Relaxed surfaces of BiSbO4 (P-1)

Miller indices refer to the conventional cell with roughly a = 5.5 Å, b = 7.6 Å, c = 7.8 Å, alpha = 79.5°, beta = 87.5°, gamma = 89.8°. A slab's termination, or an adsorbate's site, needn't be the most stable one. Unless it was free, the lattice is the bulk crystal's, which may come from another functional.

A (001) slab (8 Bi, 32 O and 8 Sb atoms), relaxed in r2SCAN with the first 20 atoms held:
48
Lattice="5.5685 0 0 0.0106 7.7357 0 0 0 27.73" pbc="T T F"
Sb 4.523 3.411 11.36
O 5.081 5.348 11.384
Sb 4.676 7.297 11.391
O 4.073 1.479 11.479
Bi 1.725 5.141 12.585
O 3.144 7.037 12.568
O 0.395 3.219 12.676
Bi 2.05 1.251 12.883
O 3.387 3.613 13.033
O 0.262 7.41 13.035
O 3.416 1.142 14.697
O 0.983 5.081 14.695
Bi 4.753 3.504 14.847
O 0.84 1.536 15.054
Bi 5.089 7.349 15.145
O 3.67 5.454 15.162
O 2.73 3.276 16.251
Sb 2.138 5.194 16.339
O 1.733 7.143 16.346
Sb 2.28 1.344 16.37
O 0.747 3.517 7.248
O 2.839 7.38 7.264
Bi 4.592 2.316 7.612
Bi 4.567 6.203 7.665
O 0.175 0.412 7.966
O 3.428 4.264 7.96
O 2.481 1.875 8.895
Sb 1.758 3.816 8.869
O 1.148 5.734 8.933
Sb 1.848 7.698 8.903
O 5.508 3.093 9.664
O 3.685 7.002 9.667
O 0.902 0.13 10.636
O 2.7 3.94 10.616
O 4.103 0.815 17.114
O 0.333 4.625 17.094
O 1.295 1.662 18.066
O 3.129 5.489 18.063
O 4.322 2.88 18.835
Sb 4.966 4.793 18.827
O 0.097 6.757 18.797
Sb 5.045 0.939 18.861
O 3.375 0.491 19.77
O 1.059 4.343 19.764
Bi 2.212 2.439 20.118
Bi 2.247 6.288 20.065
O 0.488 1.238 20.483
O 3.975 5.111 20.466

A (010) slab (8 Bi, 32 O and 8 Sb atoms), relaxed in r2SCAN:
48
Lattice="5.5685 0 0 -0.4116 7.6318 0 0 0 28.828" pbc="T T F"
O 1.897 1.339 7.247
Bi 3.713 2.47 7.684
O 5.185 4.96 7.851
O 2.629 4.395 8.116
O 5.044 0.087 8.355
Sb 3.742 5.992 8.561
Sb 1.283 0.829 9.003
O 1.984 6.755 8.981
O 0.062 2.41 9.268
O 2.805 2.021 9.566
Bi 0.911 4.423 9.611
O 4.335 5.594 10.348
O 0.92 0.384 10.91
Bi 4.269 1.54 11.435
O 2.289 4.182 11.685
O 4.977 3.559 12
Sb 3.849 5.199 12.241
O 2.838 6.906 12.273
Sb 1.061 7.603 12.83
O 0.009 5.948 12.858
O 2.581 1.664 12.968
O 0.019 1.199 13.285
Bi 1.23 3.414 13.479
O 3.25 4.716 14.078
O 1.517 7.334 14.75
Bi 3.948 1.005 15.349
O 5.159 3.22 15.543
O 2.597 2.754 15.86
Sb 3.705 4.447 15.997
O 4.757 6.102 15.97
O 1.928 5.144 16.555
Sb 0.918 6.852 16.587
O 0.201 0.86 16.828
O 2.889 0.236 17.143
Bi 0.909 2.878 17.393
O 4.258 4.035 17.918
O 0.432 6.456 18.48
Bi 3.856 7.627 19.217
O 2.373 2.398 19.262
O 5.116 2.008 19.56
Sb 3.895 3.59 19.825
O 2.782 5.295 19.847
Sb 1.025 6.058 20.267
O 0.134 4.331 20.473
O 2.549 0.023 20.712
O 5.151 7.091 20.977
Bi 1.466 1.949 21.144
O 3.281 3.079 21.581
